Relaxed crystal structures

SmI3 (Cmcm), relaxed in r2SCAN+rVV10:
{"group": "Cmcm", "cell": {"a": 4.242, "b": 14.077, "c": 9.942}, "sites": [["Sm", "4c", 0, 0.2424, 0.25], ["I", "4c", 0, 0.5818, 0.25], ["I", "8f", 0, 0.1463, 0.5665]]}

TlCuO2 (Cmcm), relaxed in r2SCAN+rVV10:
{"group": "Cmcm", "cell": {"a": 3.649, "b": 13.107, "c": 5.398}, "sites": [["Tl", "4c", 0, 0.2996, 0.25], ["Cu", "4c", 0, 0.0036, 0.25], ["O", "8f", 0, 0.0935, 0.5075]]}

PaS2I (Cmcm), relaxed in r2SCAN+rVV10:
{"group": "Cmcm", "cell": {"a": 3.969, "b": 12.945, "c": 8.176}, "sites": [["Pa", "4c", 0, 0.249, 0.25], ["I", "4c", 0, 0.5605, 0.25], ["S", "8f", 0, 0.165, 0.5679]]}

PaS2Br (Cmcm), relaxed in r2SCAN+rVV10:
{"group": "Cmcm", "cell": {"a": 3.897, "b": 12.17, "c": 8.144}, "sites": [["Pa", "4c", 0, 0.2511, 0.25], ["Br", "4c", 0, 0.5724, 0.25], ["S", "8f", 0, 0.1551, 0.5654]]}

SmTe2I (Cmcm), relaxed in r2SCAN+rVV10:
{"group": "Cmcm", "cell": {"a": 4.289, "b": 15.159, "c": 8.948}, "sites": [["Sm", "4c", 0, 0.2512, 0.25], ["I", "4c", 0, 0.5987, 0.25], ["Te", "8f", 0, 0.1283, 0.5949]]}

TlI3 (Cmcm), relaxed in r2SCAN+rVV10:
{"group": "Cmcm", "cell": {"a": 4.673, "b": 15.352, "c": 9.477}, "sites": [["Tl", "4c", 0, 0.025, 0.25], ["I", "4c", 0, 0.3521, 0.25], ["I", "8f", 0, 0.3575, 0.5597]]}

KI3 (Cmcm), relaxed in r2SCAN+rVV10:
{"group": "Cmcm", "cell": {"a": 4.82, "b": 15.172, "c": 9.505}, "sites": [["K", "4c", 0, 0.0224, 0.25], ["I", "4c", 0, 0.3545, 0.25], ["I", "8f", 0, 0.3577, 0.56]]}

TmI3 (Cmcm), relaxed in r2SCAN+rVV10:
{"group": "Cmcm", "cell": {"a": 3.95, "b": 13.759, "c": 11.138}, "sites": [["Tm", "4c", 0, 0.2751, 0.25], ["I", "4c", 0, 0.6109, 0.25], ["I", "8f", 0, 0.1345, 0.5781]]}

RbCuS2 (Cmcm), relaxed in r2SCAN:
{"group": "Cmcm", "cell": {"a": 5.775, "b": 13.39, "c": 6.623}, "sites": [["Rb", "4c", 0, 0.3271, 0.25], ["Cu", "4c", 0, 0.0018, 0.25], ["S", "8f", 0, 0.1078, 0.5029]]}

CsCuSe2 (Cmcm), relaxed in r2SCAN+rVV10:
{"group": "Cmcm", "cell": {"a": 6.424, "b": 13.47, "c": 7.001}, "sites": [["Cs", "4c", 0, 0.3463, 0.25], ["Cu", "4c", 0, 0.0021, 0.25], ["Se", "8f", 0, 0.1131, 0.5029]]}

CsCuSe2 (Cmcm), relaxed in r2SCAN+rVV10:
{"group": "Cmcm", "cell": {"a": 7.482, "b": 11.069, "c": 6.98}, "sites": [["Cs", "4c", 0, 0.2083, 0.25], ["Cu", "4c", 0, 0.5103, 0.25], ["Se", "8e", 0.296, 0, 0]]}

BiI3 (Cmcm), relaxed in r2SCAN+rVV10:
{"group": "Cmcm", "cell": {"a": 4.12, "b": 13.842, "c": 11.205}, "sites": [["Bi", "4c", 0, 0.2735, 0.25], ["I", "4c", 0, 0.6038, 0.25], ["I", "8f", 0, 0.1326, 0.5744]]}
